Relaxed structures from a DFT study of these cases:
- a 2-atom Rh cluster on α-cristobalite SiO2(101) with 4.9 F per nm²
- a single Rh adatom on α-cristobalite SiO2(101) with 4.9 F per nm²
- a 3-atom Rh cluster on α-cristobalite SiO2(101) with 4.9 F per nm²
- a 4-atom Rh cluster on α-cristobalite SiO2(101) with 4.9 F per nm²
- a 5-atom Rh cluster on α-cristobalite SiO2(101) with 4.9 F per nm²
- a 6-atom Rh cluster on α-cristobalite SiO2(101) with 4.9 F per nm²

They can include metastable forms and reference structures, such as a clean host or a free molecule. Learned potentials proposed many of the starting structures, and made any amorphous part.

A slab (F8H8O56Rh4Si32, net moment 6 μB), relaxed in rev-vdW-DF2 with the first 40 atoms held:
108
Lattice="12.8567 0 0 -2.0524 12.6918 0 0 0 26.7" pbc="T T F"
H 7.08 2.814 2
H 3.353 5.987 2
H -0.375 9.16 2
H 8.755 12.333 2
H 1.73 0.184 2.474
H 10.859 3.357 2.474
H 7.132 6.53 2.474
H 3.405 9.703 2.474
O 5.86 1.102 3.332
O 2.133 4.275 3.332
O 11.262 7.448 3.332
O 7.535 10.621 3.332
Si 6.589 2.542 3.355
Si 2.862 5.715 3.355
Si -0.866 8.888 3.355
Si 8.264 12.061 3.355
Si 2.254 0.294 3.843
O 9.267 0.518 3.774
Si 11.383 3.467 3.843
O 5.539 3.691 3.774
Si 7.656 6.64 3.843
O 1.812 6.864 3.774
Si 3.929 9.813 3.843
O 10.941 10.037 3.774
O 0 2.816 3.898
O 9.129 5.989 3.898
O 5.402 9.162 3.898
O 1.675 12.335 3.898
Si 5.232 0.017 4.345
O 2.383 1.84 4.29
Si 1.505 3.19 4.345
O 11.512 5.013 4.29
Si 10.634 6.363 4.345
O 7.785 8.186 4.29
Si 6.907 9.536 4.345
O 4.058 11.359 4.29
O 7.806 2.578 4.414
O 4.078 5.75 4.414
O 0.351 8.923 4.414
O 9.48 12.096 4.414
Si 9.104 1.714 4.867
O 10.417 2.674 4.893
Si 5.374 4.888 4.864
O 6.692 5.837 4.891
Si 1.654 8.063 4.863
O 2.954 9.031 4.89
Si 10.781 11.235 4.86
O -0.767 12.197 4.891
O 5.266 0.653 5.848
O 1.552 3.837 5.841
O 10.64 7.001 5.848
O 6.946 10.166 5.841
O 5.153 4.247 6.343
O 8.902 1.123 6.369
O 1.453 7.475 6.363
O 10.591 10.629 6.351
O 0.231 2.108 7.306
Si 0.966 3.554 7.321
Si 10.068 6.76 7.349
Si 6.377 9.917 7.348
Si 4.726 0.412 7.355
O 9.317 5.318 7.372
O 5.55 8.539 7.406
O 1.921 11.664 7.396
O 3.687 1.603 7.749
O -0.108 4.711 7.713
O 5.357 11.15 7.696
Si 5.784 4.495 7.82
O 3.648 6.93 7.826
Si 2.19 7.596 7.817
O 9.041 7.928 7.789
Si -1.638 10.795 7.843
O 10.994 0.608 7.946
Si 9.525 1.297 7.865
O 7.226 3.736 7.925
O -0.163 10.107 7.92
O 5.991 6.027 8.216
O -1.464 12.364 8.245
Si 12.517 0.991 8.332
O 9.686 2.866 8.261
O 2.284 9.175 8.277
O 5.93 0.486 8.442
O 2.15 3.614 8.435
Si 8.729 4.172 8.353
O 11.315 6.801 8.404
O 7.627 10.053 8.395
Si 1.343 10.496 8.357
Si 5.146 7.431 8.608
Si 3.481 2.786 8.836
Si -0.239 5.929 8.768
O 1.111 6.842 8.837
Si 5.188 12.296 8.818
O 8.539 0.563 8.925
O 4.758 3.804 8.92
Si 8.886 9.147 8.86
O 10.233 10.06 8.881
F 6.368 7.947 9.662
F 12.589 1.578 9.807
F 8.749 4.709 9.847
F 1.381 11.014 9.86
F -0.393 5.362 10.249
F 4.946 11.623 10.239
F 3.297 2.184 10.288
F 8.786 8.62 10.346
Rh 3.885 8.365 10.44
Rh 4.42 5.691 10.617
Rh 2.233 6.652 10.958
Rh 4.536 7.162 12.477

A slab (F8H8O56Rh4Si32), relaxed in PBEsol with the first 40 atoms held:
108
Lattice="12.8567 0 0 -2.0524 12.6918 0 0 0 26.7" pbc="T T F"
H 7.08 2.814 2
H 3.353 5.987 2
H -0.375 9.16 2
H 8.755 12.333 2
H 1.73 0.184 2.474
H 10.859 3.357 2.474
H 7.132 6.53 2.474
H 3.405 9.703 2.474
O 5.86 1.102 3.332
O 2.133 4.275 3.332
O 11.262 7.448 3.332
O 7.535 10.621 3.332
Si 6.589 2.542 3.355
Si 2.862 5.715 3.355
Si -0.866 8.888 3.355
Si 8.264 12.061 3.355
Si 2.254 0.294 3.843
O 9.267 0.518 3.774
Si 11.383 3.467 3.843
O 5.539 3.691 3.774
Si 7.656 6.64 3.843
O 1.812 6.864 3.774
Si 3.929 9.813 3.843
O 10.941 10.037 3.774
O 0 2.816 3.898
O 9.129 5.989 3.898
O 5.402 9.162 3.898
O 1.675 12.335 3.898
Si 5.232 0.017 4.345
O 2.383 1.84 4.29
Si 1.505 3.19 4.345
O 11.512 5.013 4.29
Si 10.634 6.363 4.345
O 7.785 8.186 4.29
Si 6.907 9.536 4.345
O 4.058 11.359 4.29
O 7.806 2.578 4.414
O 4.078 5.75 4.414
O 0.351 8.923 4.414
O 9.48 12.096 4.414
Si 9.11 1.711 4.861
O 10.406 2.684 4.878
Si 5.378 4.891 4.859
O 6.686 5.848 4.883
Si 1.652 8.067 4.857
O 2.961 9.022 4.883
Si 10.778 11.237 4.859
O -0.762 12.182 4.876
O 5.299 0.668 5.829
O 10.671 7.001 5.842
O 6.927 10.165 5.844
O 1.505 3.79 5.856
O 8.957 1.054 6.331
O 5.156 4.331 6.367
O 1.451 7.516 6.37
O 10.572 10.631 6.351
Si 4.704 0.46 7.313
Si 10.106 6.817 7.346
Si 6.345 9.973 7.34
O 1.852 11.737 7.318
Si 0.974 3.629 7.386
O 9.273 5.436 7.408
O 5.578 8.548 7.402
O 3.673 1.662 7.649
O 0.234 2.235 7.603
O -0.004 4.885 7.712
O 9.123 8.062 7.703
O 5.326 11.173 7.713
Si 9.577 1.31 7.823
Si -1.666 10.971 7.819
O 7.235 3.844 7.933
Si 5.774 4.516 7.86
Si 2.038 7.722 7.871
O 11.026 0.629 8.005
O 9.656 2.913 8.046
O 3.494 7.031 7.996
O -0.236 10.192 7.954
O -1.444 12.555 8.002
Si 8.759 4.207 8.322
O 5.916 6.079 8.271
O 2.21 9.295 8.257
Si 1.279 10.606 8.308
O 5.88 0.495 8.425
O 2.246 3.761 8.405
O 11.297 6.858 8.441
Si 5.011 7.408 8.395
O 7.547 10.03 8.43
Si 12.472 1.134 8.684
Si 3.5 2.824 8.765
Si -0.23 6.022 8.833
Si 8.887 9.221 8.795
Si 5.175 12.368 8.804
O 8.512 0.643 8.862
O 4.818 3.741 8.916
O 1.03 7.032 8.926
O 10.147 10.262 8.893
F 11.656 2.455 9.634
F 8.846 4.632 9.844
F 1.352 11.224 9.795
F 5.083 7.935 9.883
Rh 1.646 0.088 10.152
F 3.266 2.089 10.163
F 4.975 11.75 10.243
F -0.424 5.404 10.27
F 8.753 8.623 10.251
Rh 10.611 11.376 10.823
Rh 12.504 1.126 11.041
Rh -1.004 12.575 12.486

A slab (F8H8O56Rh4Si32), relaxed in rev-vdW-DF2 with the first 40 atoms held:
108
Lattice="12.8567 0 0 -2.0524 12.6918 0 0 0 26.7" pbc="T T F"
H 7.08 2.814 2
H 3.353 5.987 2
H -0.375 9.16 2
H 8.755 12.333 2
H 1.73 0.184 2.474
H 10.859 3.357 2.474
H 7.132 6.53 2.474
H 3.405 9.703 2.474
O 5.86 1.102 3.332
O 2.133 4.275 3.332
O 11.262 7.448 3.332
O 7.535 10.621 3.332
Si 6.589 2.542 3.355
Si 2.862 5.715 3.355
Si -0.866 8.888 3.355
Si 8.264 12.061 3.355
Si 2.254 0.294 3.843
O 9.267 0.518 3.774
Si 11.383 3.467 3.843
O 5.539 3.691 3.774
Si 7.656 6.64 3.843
O 1.812 6.864 3.774
Si 3.929 9.813 3.843
O 10.941 10.037 3.774
O 0 2.816 3.898
O 9.129 5.989 3.898
O 5.402 9.162 3.898
O 1.675 12.335 3.898
Si 5.232 0.017 4.345
O 2.383 1.84 4.29
Si 1.505 3.19 4.345
O 11.512 5.013 4.29
Si 10.634 6.363 4.345
O 7.785 8.186 4.29
Si 6.907 9.536 4.345
O 4.058 11.359 4.29
O 7.806 2.578 4.414
O 4.078 5.75 4.414
O 0.351 8.923 4.414
O 9.48 12.096 4.414
Si 9.108 1.707 4.867
O 10.408 2.682 4.888
Si 5.376 4.889 4.864
O 6.688 5.848 4.893
Si 1.65 8.063 4.862
O 2.962 9.022 4.893
Si 10.777 11.235 4.864
O -0.76 12.181 4.886
O 5.288 0.674 5.833
O 10.676 7.017 5.839
O 6.931 10.181 5.842
O 1.511 3.807 5.854
O 8.942 1.03 6.33
O 5.147 4.316 6.368
O 1.44 7.484 6.366
O 10.564 10.612 6.353
Si 4.687 0.459 7.317
Si 10.093 6.813 7.337
Si 6.332 9.974 7.331
O 1.845 11.724 7.32
Si 0.962 3.615 7.378
O 9.273 5.417 7.367
O 5.569 8.54 7.365
O 0.26 2.189 7.553
O 3.649 1.658 7.667
O -0.049 4.849 7.715
O 9.089 8.045 7.698
O 5.3 11.167 7.708
Si 9.569 1.286 7.823
Si -1.672 10.93 7.826
O 7.237 3.817 7.926
Si 5.779 4.505 7.858
Si 2.041 7.681 7.865
O 11.022 0.604 8.003
O 9.661 2.893 8.032
O 3.503 6.989 7.977
O -0.233 10.159 7.964
O -1.446 12.509 8.053
O 2.224 9.26 8.236
Si 8.766 4.193 8.299
O 5.944 6.074 8.253
Si 1.291 10.572 8.305
O 5.864 0.498 8.434
O 2.22 3.756 8.421
O 11.279 6.85 8.445
Si 5.019 7.395 8.368
O 7.528 10.027 8.434
Si 12.474 1.123 8.665
Si 3.488 2.83 8.781
Si -0.253 5.997 8.837
Si 8.865 9.204 8.801
Si 5.156 12.357 8.812
O 8.504 0.624 8.871
O 4.809 3.75 8.918
O 1.029 6.989 8.92
O 10.142 10.226 8.905
F 11.693 2.491 9.58
F 8.864 4.641 9.819
F 1.381 11.173 9.802
F 5.085 7.944 9.856
Rh 1.657 0.075 10.239
F 3.272 2.107 10.193
F 4.951 11.725 10.25
F -0.451 5.381 10.28
F 8.715 8.586 10.253
Rh 10.591 11.364 10.917
Rh 12.48 1.148 11.05
Rh -1.051 12.626 12.583

A slab (F8H8O56Rh5Si32, net moment 5 μB), relaxed in r2SCAN+rVV10 with the first 40 atoms held:
109
Lattice="12.8567 0 0 -2.0524 12.6918 0 0 0 26.7" pbc="T T F"
H 7.08 2.814 2
H 3.353 5.987 2
H -0.375 9.16 2
H 8.755 12.333 2
H 1.73 0.184 2.474
H 10.859 3.357 2.474
H 7.132 6.53 2.474
H 3.405 9.703 2.474
O 5.86 1.102 3.332
O 2.133 4.275 3.332
O 11.262 7.448 3.332
O 7.535 10.621 3.332
Si 6.589 2.542 3.355
Si 2.862 5.715 3.355
Si -0.866 8.888 3.355
Si 8.264 12.061 3.355
Si 2.254 0.294 3.843
O 9.267 0.518 3.774
Si 11.383 3.467 3.843
O 5.539 3.691 3.774
Si 7.656 6.64 3.843
O 1.812 6.864 3.774
Si 3.929 9.813 3.843
O 10.941 10.037 3.774
O 0 2.816 3.898
O 9.129 5.989 3.898
O 5.402 9.162 3.898
O 1.675 12.335 3.898
Si 5.232 0.017 4.345
O 2.383 1.84 4.29
Si 1.505 3.19 4.345
O 11.512 5.013 4.29
Si 10.634 6.363 4.345
O 7.785 8.186 4.29
Si 6.907 9.536 4.345
O 4.058 11.359 4.29
O 7.806 2.578 4.414
O 4.078 5.75 4.414
O 0.351 8.923 4.414
O 9.48 12.096 4.414
Si 9.098 1.716 4.833
Si 5.378 4.892 4.847
Si 10.777 11.24 4.842
O 10.404 2.675 4.868
O 6.684 5.845 4.867
Si 1.653 8.066 4.85
O 2.954 9.02 4.866
O -0.778 12.198 4.867
O 5.28 0.66 5.821
O 1.536 3.794 5.846
O 6.945 10.212 5.805
O 10.641 6.958 5.853
O 8.852 1.084 6.287
O 5.197 4.324 6.349
O 1.49 7.477 6.348
O 10.593 10.636 6.328
O 5.846 8.443 7.332
Si 6.483 9.94 7.327
Si 4.925 0.388 7.376
Si 1.11 3.525 7.376
Si 10.238 6.669 7.387
O 2.129 11.644 7.444
O 0.416 2.076 7.49
O 9.598 5.195 7.511
O 11.1 0.576 7.575
Si 9.579 1.127 7.716
O -0.044 10.175 7.696
O 3.836 1.508 7.825
O 7.365 3.818 7.783
Si 5.884 4.462 7.807
O 0.044 4.646 7.833
O 3.662 7.013 7.819
Si 2.166 7.626 7.814
Si -1.54 10.754 7.769
O 5.433 11.009 7.835
O 9.149 7.742 7.899
O 9.722 2.681 8.193
O 7.82 9.96 8.248
O 6.227 0.52 8.297
Si 12.511 0.903 8.265
Si 8.862 4.021 8.311
O 6.032 6.005 8.265
O 11.533 6.809 8.337
Si 5.162 7.358 8.284
O 2.266 9.156 8.292
Si 1.414 10.519 8.326
O -1.471 12.288 8.275
O 2.39 3.622 8.35
O 8.785 0.238 8.775
Si 3.66 2.747 8.825
Si -0.079 5.91 8.822
Si 9.04 9.085 8.778
O 10.424 9.899 8.813
O 4.973 3.679 8.877
O 1.267 6.781 8.854
Si 5.183 12.127 9.075
F 3.838 11.137 9.69
F 12.23 1.327 9.774
F 5.159 7.926 9.767
F 1.156 10.996 9.803
F 8.799 4.426 9.867
F 3.396 2.236 10.288
F -0.364 5.403 10.281
F 8.758 8.68 10.296
Rh 9.756 0.489 10.851
Rh 5.65 10.654 10.998
Rh 8.421 2.425 11.208
Rh 7.342 0.311 11.332
Rh 7.945 10.885 11.343

A slab (F8H8O56Rh5Si32, net moment 1 μB), relaxed in r2SCAN+rVV10 with the first 40 atoms held:
109
Lattice="12.8567 0 0 -2.0524 12.6918 0 0 0 26.7" pbc="T T F"
H 7.08 2.814 2
H 3.353 5.987 2
H -0.375 9.16 2
H 8.755 12.333 2
H 1.73 0.184 2.474
H 10.859 3.357 2.474
H 7.132 6.53 2.474
H 3.405 9.703 2.474
O 5.86 1.102 3.332
O 2.133 4.275 3.332
O 11.262 7.448 3.332
O 7.535 10.621 3.332
Si 6.589 2.542 3.355
Si 2.862 5.715 3.355
Si -0.866 8.888 3.355
Si 8.264 12.061 3.355
Si 2.254 0.294 3.843
O 9.267 0.518 3.774
Si 11.383 3.467 3.843
O 5.539 3.691 3.774
Si 7.656 6.64 3.843
O 1.812 6.864 3.774
Si 3.929 9.813 3.843
O 10.941 10.037 3.774
O 0 2.816 3.898
O 9.129 5.989 3.898
O 5.402 9.162 3.898
O 1.675 12.335 3.898
Si 5.232 0.017 4.345
O 2.383 1.84 4.29
Si 1.505 3.19 4.345
O 11.512 5.013 4.29
Si 10.634 6.363 4.345
O 7.785 8.186 4.29
Si 6.907 9.536 4.345
O 4.058 11.359 4.29
O 7.806 2.578 4.414
O 4.078 5.75 4.414
O 0.351 8.923 4.414
O 9.48 12.096 4.414
Si 9.104 1.717 4.849
Si 1.649 8.067 4.845
Si 10.78 11.238 4.842
O 10.409 2.674 4.869
Si 5.373 4.89 4.851
O 6.685 5.836 4.865
O 2.946 9.029 4.865
O -0.774 12.197 4.868
O 5.256 0.637 5.843
O 1.553 3.839 5.824
O 10.646 6.996 5.836
O 6.969 10.192 5.816
O 8.917 1.13 6.344
O 5.175 4.242 6.319
O 1.416 7.513 6.343
O 10.611 10.632 6.327
O 0.281 2.084 7.269
Si 0.999 3.525 7.298
O 5.651 8.523 7.327
Si 6.436 9.909 7.318
Si 4.769 0.372 7.355
O 9.422 5.312 7.409
Si 10.15 6.751 7.351
O 2.011 11.61 7.41
O 3.689 6.928 7.56
O -0.072 4.653 7.73
Si 2.241 7.556 7.742
O 5.409 11.104 7.716
Si 9.55 1.294 7.826
O 3.718 1.522 7.795
Si 5.804 4.508 7.787
O 9.127 7.894 7.826
Si -1.606 10.79 7.802
O 11.022 0.63 7.884
O 7.265 3.804 7.872
O -0.127 10.128 7.859
O 9.679 2.85 8.235
O 5.942 6.032 8.169
O -1.458 12.351 8.203
Si 12.54 0.979 8.277
Si 8.763 4.172 8.332
O 11.442 6.809 8.337
O 2.276 9.117 8.292
O 7.696 10.027 8.338
Si 1.37 10.462 8.333
O 5.999 0.461 8.395
O 2.208 3.573 8.367
Si 5.107 7.438 8.473
Si -0.159 5.901 8.737
Si 3.527 2.766 8.796
O 1.238 6.734 8.775
Si 8.945 9.144 8.834
O 10.288 10.044 8.842
Si 5.243 12.279 8.793
O 8.592 0.533 8.877
O 4.823 3.74 8.864
F 6.474 7.878 9.555
F -0.249 1.563 9.739
F 8.762 4.673 9.826
F 1.379 10.959 9.829
Rh 3.768 8.395 10.087
F -0.339 5.387 10.217
F 4.997 11.647 10.216
F 3.338 2.273 10.281
F 8.806 8.674 10.324
Rh 2.407 6.514 10.744
Rh 4.353 5.041 10.879
Rh 5.394 7.2 11.374
Rh 3.671 6.394 12.768

A slab (F8H8O56Rh5Si32, net moment 7 μB), relaxed in r2SCAN+rVV10 with the first 40 atoms held:
109
Lattice="12.8567 0 0 -2.0524 12.6918 0 0 0 26.7" pbc="T T F"
H 7.08 2.814 2
H 3.353 5.987 2
H -0.375 9.16 2
H 8.755 12.333 2
H 1.73 0.184 2.474
H 10.859 3.357 2.474
H 7.132 6.53 2.474
H 3.405 9.703 2.474
O 5.86 1.102 3.332
O 2.133 4.275 3.332
O 11.262 7.448 3.332
O 7.535 10.621 3.332
Si 6.589 2.542 3.355
Si 2.862 5.715 3.355
Si -0.866 8.888 3.355
Si 8.264 12.061 3.355
Si 2.254 0.294 3.843
O 9.267 0.518 3.774
Si 11.383 3.467 3.843
O 5.539 3.691 3.774
Si 7.656 6.64 3.843
O 1.812 6.864 3.774
Si 3.929 9.813 3.843
O 10.941 10.037 3.774
O 0 2.816 3.898
O 9.129 5.989 3.898
O 5.402 9.162 3.898
O 1.675 12.335 3.898
Si 5.232 0.017 4.345
O 2.383 1.84 4.29
Si 1.505 3.19 4.345
O 11.512 5.013 4.29
Si 10.634 6.363 4.345
O 7.785 8.186 4.29
Si 6.907 9.536 4.345
O 4.058 11.359 4.29
O 7.806 2.578 4.414
O 4.078 5.75 4.414
O 0.351 8.923 4.414
O 9.48 12.096 4.414
Si 9.103 1.721 4.845
Si 5.375 4.891 4.849
Si 1.649 8.066 4.84
Si 10.78 11.238 4.844
O 10.408 2.675 4.867
O 6.683 5.842 4.861
O 2.949 9.025 4.866
O -0.774 12.193 4.868
O 5.276 0.664 5.823
O 1.54 3.814 5.838
O 10.683 7.004 5.829
O 6.908 10.154 5.838
O 8.924 1.128 6.338
O 5.181 4.265 6.318
O 1.421 7.493 6.328
O 10.602 10.639 6.338
Si 4.741 0.433 7.324
Si 10.192 6.718 7.334
Si 6.408 9.851 7.346
O 1.949 11.681 7.34
O 0.303 2.133 7.397
Si 1.065 3.559 7.358
O 9.497 5.267 7.364
O 5.743 8.407 7.448
O 3.643 6.944 7.635
O 3.712 1.583 7.747
Si 2.197 7.61 7.744
Si 9.563 1.266 7.817
O 7.335 3.785 7.771
Si 5.85 4.445 7.782
O 0.034 4.732 7.789
O 9.125 7.852 7.772
Si -1.603 10.792 7.809
O 5.352 11.001 7.794
O 11.041 0.616 7.86
O -0.129 10.127 7.862
O 2.333 9.206 8.148
O 6.004 5.987 8.186
O -1.471 12.341 8.238
Si 12.538 0.984 8.329
O 9.702 2.811 8.269
Si 8.806 4.148 8.292
O 7.706 10.011 8.318
Si 1.378 10.512 8.267
O 5.987 0.442 8.354
O 2.293 3.621 8.39
O 11.433 6.813 8.364
Si 5.046 7.312 8.528
Si 8.962 9.118 8.744
O 8.598 0.466 8.834
O 4.951 3.621 8.834
Si -0.116 5.975 8.796
O 1.187 6.932 8.831
O 10.3 9.996 8.848
Si 5.213 12.265 8.786
Si 3.584 2.778 8.861
F 12.527 1.481 9.82
F 8.759 4.708 9.765
F 1.428 10.967 9.778
Rh 4.024 8.993 9.917
F 3.37 2.045 10.227
F 8.646 8.565 10.213
F 4.954 11.71 10.242
F -0.322 5.487 10.276
Rh 4.282 6.36 10.587
Rh 6.301 7.973 10.613
F 3.342 4.658 10.777
Rh 2.314 7.728 11.231
Rh 4.583 8.245 12.284

A slab (F8H8O56Rh5Si32, net moment 5 μB), relaxed in PBEsol with the first 40 atoms held:
109
Lattice="12.8567 0 0 -2.0524 12.6918 0 0 0 26.7" pbc="T T F"
H 7.08 2.814 2
H 3.353 5.987 2
H -0.375 9.16 2
H 8.755 12.333 2
H 1.73 0.184 2.474
H 10.859 3.357 2.474
H 7.132 6.53 2.474
H 3.405 9.703 2.474
O 5.86 1.102 3.332
O 2.133 4.275 3.332
O 11.262 7.448 3.332
O 7.535 10.621 3.332
Si 6.589 2.542 3.355
Si 2.862 5.715 3.355
Si -0.866 8.888 3.355
Si 8.264 12.061 3.355
Si 2.254 0.294 3.843
O 9.267 0.518 3.774
Si 11.383 3.467 3.843
O 5.539 3.691 3.774
Si 7.656 6.64 3.843
O 1.812 6.864 3.774
Si 3.929 9.813 3.843
O 10.941 10.037 3.774
O 0 2.816 3.898
O 9.129 5.989 3.898
O 5.402 9.162 3.898
O 1.675 12.335 3.898
Si 5.232 0.017 4.345
O 2.383 1.84 4.29
Si 1.505 3.19 4.345
O 11.512 5.013 4.29
Si 10.634 6.363 4.345
O 7.785 8.186 4.29
Si 6.907 9.536 4.345
O 4.058 11.359 4.29
O 7.806 2.578 4.414
O 4.078 5.75 4.414
O 0.351 8.923 4.414
O 9.48 12.096 4.414
Si 9.102 1.716 4.845
O 10.41 2.677 4.884
Si 5.381 4.891 4.859
O 6.69 5.847 4.884
Si 1.655 8.065 4.862
O 2.96 9.022 4.883
Si 10.78 11.238 4.855
O -0.772 12.199 4.884
O 5.279 0.648 5.837
O 6.936 10.201 5.822
O 1.538 3.798 5.853
O 10.636 6.95 5.866
O 8.856 1.089 6.309
O 5.199 4.322 6.37
O 1.484 7.478 6.367
O 10.592 10.638 6.35
Si 4.914 0.398 7.4
Si 1.102 3.543 7.39
Si 10.226 6.692 7.411
O 5.829 8.458 7.392
Si 6.473 9.955 7.359
O 0.406 2.091 7.512
O 2.105 11.657 7.493
O 11.107 0.569 7.611
O 9.567 5.223 7.564
Si 9.589 1.145 7.745
O -0.05 10.156 7.738
O 3.823 1.536 7.824
O 7.355 3.8 7.837
Si 5.877 4.469 7.84
O 0.026 4.67 7.833
O 3.655 6.994 7.847
Si 2.162 7.63 7.841
Si -1.542 10.764 7.8
O 9.14 7.786 7.904
O 5.422 11.042 7.856
O 9.75 2.706 8.214
O 6.211 0.541 8.341
Si 12.52 0.913 8.305
O 6.045 6.014 8.3
Si 5.149 7.358 8.34
O 2.282 9.163 8.325
O 7.808 10.001 8.292
O -1.441 12.305 8.3
O 2.376 3.654 8.381
Si 8.854 4.028 8.363
O 11.522 6.839 8.371
Si 1.405 10.517 8.379
O 8.783 0.262 8.816
Si -0.091 5.923 8.85
Si 9.029 9.113 8.822
Si 3.644 2.762 8.852
O 4.96 3.699 8.926
O 1.26 6.796 8.898
O 10.416 9.934 8.868
Si 5.177 12.147 9.115
F 3.835 11.133 9.749
F 12.252 1.334 9.824
F 5.127 7.894 9.839
F 8.804 4.431 9.935
F 1.148 10.975 9.87
F 3.369 2.234 10.315
F -0.379 5.401 10.312
F 8.747 8.674 10.338
Rh 9.735 0.518 10.864
Rh 5.605 10.749 11.079
Rh 8.471 2.464 11.214
Rh 7.319 0.395 11.354
Rh 7.896 10.954 11.436

A slab (F8H8O56Rh5Si32, net moment 5 μB), relaxed in rev-vdW-DF2 with the first 40 atoms held:
109
Lattice="12.8567 0 0 -2.0524 12.6918 0 0 0 26.7" pbc="T T F"
H 7.08 2.814 2
H 3.353 5.987 2
H -0.375 9.16 2
H 8.755 12.333 2
H 1.73 0.184 2.474
H 10.859 3.357 2.474
H 7.132 6.53 2.474
H 3.405 9.703 2.474
O 5.86 1.102 3.332
O 2.133 4.275 3.332
O 11.262 7.448 3.332
O 7.535 10.621 3.332
Si 6.589 2.542 3.355
Si 2.862 5.715 3.355
Si -0.866 8.888 3.355
Si 8.264 12.061 3.355
Si 2.254 0.294 3.843
O 9.267 0.518 3.774
Si 11.383 3.467 3.843
O 5.539 3.691 3.774
Si 7.656 6.64 3.843
O 1.812 6.864 3.774
Si 3.929 9.813 3.843
O 10.941 10.037 3.774
O 0 2.816 3.898
O 9.129 5.989 3.898
O 5.402 9.162 3.898
O 1.675 12.335 3.898
Si 5.232 0.017 4.345
O 2.383 1.84 4.29
Si 1.505 3.19 4.345
O 11.512 5.013 4.29
Si 10.634 6.363 4.345
O 7.785 8.186 4.29
Si 6.907 9.536 4.345
O 4.058 11.359 4.29
O 7.806 2.578 4.414
O 4.078 5.75 4.414
O 0.351 8.923 4.414
O 9.48 12.096 4.414
Si 9.1 1.713 4.854
O 10.413 2.675 4.894
Si 5.378 4.888 4.864
O 6.691 5.846 4.894
Si 1.653 8.062 4.868
O 2.962 9.021 4.893
Si 10.778 11.235 4.861
O -0.77 12.197 4.894
O 5.273 0.658 5.837
O 1.546 3.819 5.849
O 6.941 10.203 5.827
O 10.655 6.976 5.858
O 8.852 1.078 6.32
O 5.178 4.303 6.37
O 1.472 7.457 6.369
O 10.569 10.62 6.351
Si 4.878 0.393 7.393
O 0.393 2.059 7.425
Si 1.073 3.529 7.372
Si 10.192 6.679 7.383
O 5.789 8.455 7.373
Si 6.453 9.95 7.358
O 9.527 5.2 7.455
O 2.084 11.637 7.467
O 11.087 0.542 7.66
O -0.07 10.116 7.73
Si 9.57 1.137 7.767
O 3.773 1.523 7.817
O 7.333 3.759 7.839
Si 5.859 4.445 7.843
O -0.022 4.641 7.82
Si -1.563 10.733 7.804
O 5.406 11.051 7.849
O 3.635 6.958 7.87
Si 2.14 7.602 7.851
O 9.091 7.77 7.862
O 9.739 2.702 8.237
Si 12.53 0.905 8.289
Si 8.843 4.034 8.331
O 6.044 5.998 8.289
Si 5.139 7.342 8.333
O 2.271 9.141 8.329
O 7.767 9.983 8.33
O -1.448 12.28 8.299
O 6.167 0.545 8.352
O 2.323 3.633 8.402
O 11.457 6.795 8.396
Si 1.387 10.496 8.364
Si 8.995 9.073 8.824
O 8.743 0.287 8.853
Si 3.604 2.745 8.858
O 4.923 3.686 8.925
Si -0.138 5.888 8.853
O 1.213 6.771 8.895
O 10.385 9.899 8.866
Si 5.145 12.151 9.112
F 3.817 11.116 9.741
F 12.331 1.397 9.8
F 5.136 7.892 9.836
F 8.807 4.502 9.882
F 1.124 10.979 9.854
F 3.348 2.198 10.324
F -0.408 5.344 10.317
F 8.723 8.589 10.325
Rh 9.674 0.574 10.98
Rh 5.596 10.724 11.118
Rh 7.228 0.38 11.385
Rh 8.36 2.504 11.35
Rh 7.874 11.014 11.62
